Relaxed crystal structures

LaMg2 (Fd-3m), relaxed in PBE:
{"group": "Fd-3m", "origin": 2, "cell": {"a": 8.787}, "sites": [["La", "8a", 0.125, 0.125, 0.125], ["Mg", "16d", 0.5, 0.5, 0.5]]}

La2Mg (I4/mmm), relaxed in PBE:
{"group": "I4/mmm", "cell": {"a": 3.946, "c": 12.891}, "sites": [["Mg", "2a", 0, 0, 0], ["La", "4e", 0, 0, 0.3453]]}

SrLaMg2 (Fm-3m), relaxed in PBE:
{"group": "Fm-3m", "cell": {"a": 8.143}, "sites": [["La", "4a", 0, 0, 0], ["Sr", "4b", 0.5, 0.5, 0.5], ["Mg", "8c", 0.25, 0.25, 0.25]]}

La5Mg3 (Cmmm), relaxed in PBE:
{"group": "Cmmm", "cell": {"a": 11.003, "b": 8.595, "c": 5.554}, "sites": [["Mg", "2a", 0, 0, 0], ["Mg", "4h", 0.2637, 0, 0.5], ["La", "2b", 0.5, 0, 0], ["La", "4e", 0.25, 0.25, 0], ["La", "4j", 0, 0.2249, 0.5]]}

La4ScMg3 (Cmmm), relaxed in PBE:
{"group": "Cmmm", "cell": {"a": 11.222, "b": 7.914, "c": 5.606}, "sites": [["Mg", "2a", 0, 0, 0], ["Mg", "4h", 0.2569, 0, 0.5], ["Sc", "2b", 0.5, 0, 0], ["La", "4e", 0.25, 0.25, 0], ["La", "4j", 0, 0.2449, 0.5]]}
